Relaxed structures from a DFT study of the reaction Sc (adatom) + Ga (top layer) → Sc (top layer) + Ga (adatom) (an adatom's exchange into the top layer) on clean GaN(11-20)

They can include metastable forms and reference structures, such as a clean host or a free molecule. Learned potentials proposed many of the starting structures, and made any amorphous part.

A slab (Ga40H16N40Sc, net moment 1 μB), relaxed in r2SCAN+rVV10 with the first 32 atoms held:
97
Lattice="11.0051 0 0 0 10.3482 0 0 0 22.5" pbc="T T F"
H 3.844 2.071 6
H 9.347 2.071 6
H 1.658 4.658 6
H 7.161 4.658 6
H 3.844 7.245 6
H 9.347 7.245 6
H 1.658 9.832 6
H 7.161 9.832 6
H 1.394 2.281 6.458
H 6.897 2.281 6.458
H 4.109 4.868 6.458
H 9.611 4.868 6.458
H 1.394 7.455 6.458
H 6.897 7.455 6.458
H 4.109 10.042 6.458
H 9.611 10.042 6.458
Ga 0.917 0 7.284
Ga 6.42 0 7.284
N 0.917 1.949 7.284
N 6.42 1.949 7.284
Ga 4.585 2.587 7.284
Ga 10.088 2.587 7.284
N 4.585 4.536 7.284
N 10.088 4.536 7.284
Ga 0.917 5.174 7.284
Ga 6.42 5.174 7.284
N 0.917 7.123 7.284
N 6.42 7.123 7.284
Ga 4.585 7.761 7.284
Ga 10.088 7.761 7.284
N 4.585 9.71 7.284
N 10.088 9.71 7.284
Ga 3.646 0.024 8.872
Ga 9.15 0.023 8.871
N 3.686 1.97 8.891
N 9.187 1.97 8.888
Ga 1.857 2.615 8.869
Ga 7.359 2.617 8.867
N 1.821 4.56 8.888
N 7.316 4.563 8.892
Ga 3.649 5.208 8.867
Ga 9.148 5.207 8.863
N 3.694 7.152 8.895
N 9.19 7.151 8.896
Ga 1.86 7.787 8.87
Ga 7.358 7.784 8.872
N 1.816 9.733 8.89
N 7.318 9.729 8.89
N 6.435 1.975 10.45
N 10.079 4.559 10.439
Ga 0.906 0.03 10.457
Ga 6.406 0.028 10.452
N 0.936 1.981 10.456
Ga 4.596 2.604 10.461
Ga 10.1 2.608 10.455
N 4.569 4.555 10.453
Ga 0.909 5.203 10.453
Ga 6.4 5.199 10.466
N 6.425 7.15 10.465
N 0.929 7.152 10.451
Ga 4.587 7.799 10.49
Ga 10.101 7.795 10.481
N 4.567 9.749 10.464
N 10.072 9.745 10.458
N 7.339 4.538 12.046
Ga 9.164 0.007 12.111
N 3.67 1.97 12.087
N 9.171 1.961 12.068
Ga 1.848 2.61 12.099
Ga 7.353 2.593 12.087
N 1.836 4.557 12.069
Ga 3.658 5.208 12.065
Ga 9.158 5.201 12.05
N 3.663 7.144 12.057
N 9.175 7.149 12.067
Ga 1.824 7.786 12.087
Ga 7.343 7.797 12.061
N 1.837 9.734 12.067
N 7.333 9.735 12.068
Ga 3.663 10.346 12.119
Ga 0.725 0.148 13.43
Ga 6.205 0.137 13.421
Ga 10.264 2.739 13.436
Ga 4.745 2.781 13.449
Ga 0.737 5.344 13.434
N 0.928 1.963 13.649
N 6.399 1.958 13.632
N 10.067 4.559 13.622
Ga 6.377 5.189 13.581
N 4.594 9.611 13.63
N 4.586 4.623 13.665
N 6.54 7.123 13.703
N 0.947 7.152 13.668
Ga 10.18 7.861 13.661
N 10.08 9.722 13.654
Sc 4.538 7.659 13.85
Ga 8.158 6.703 14.861
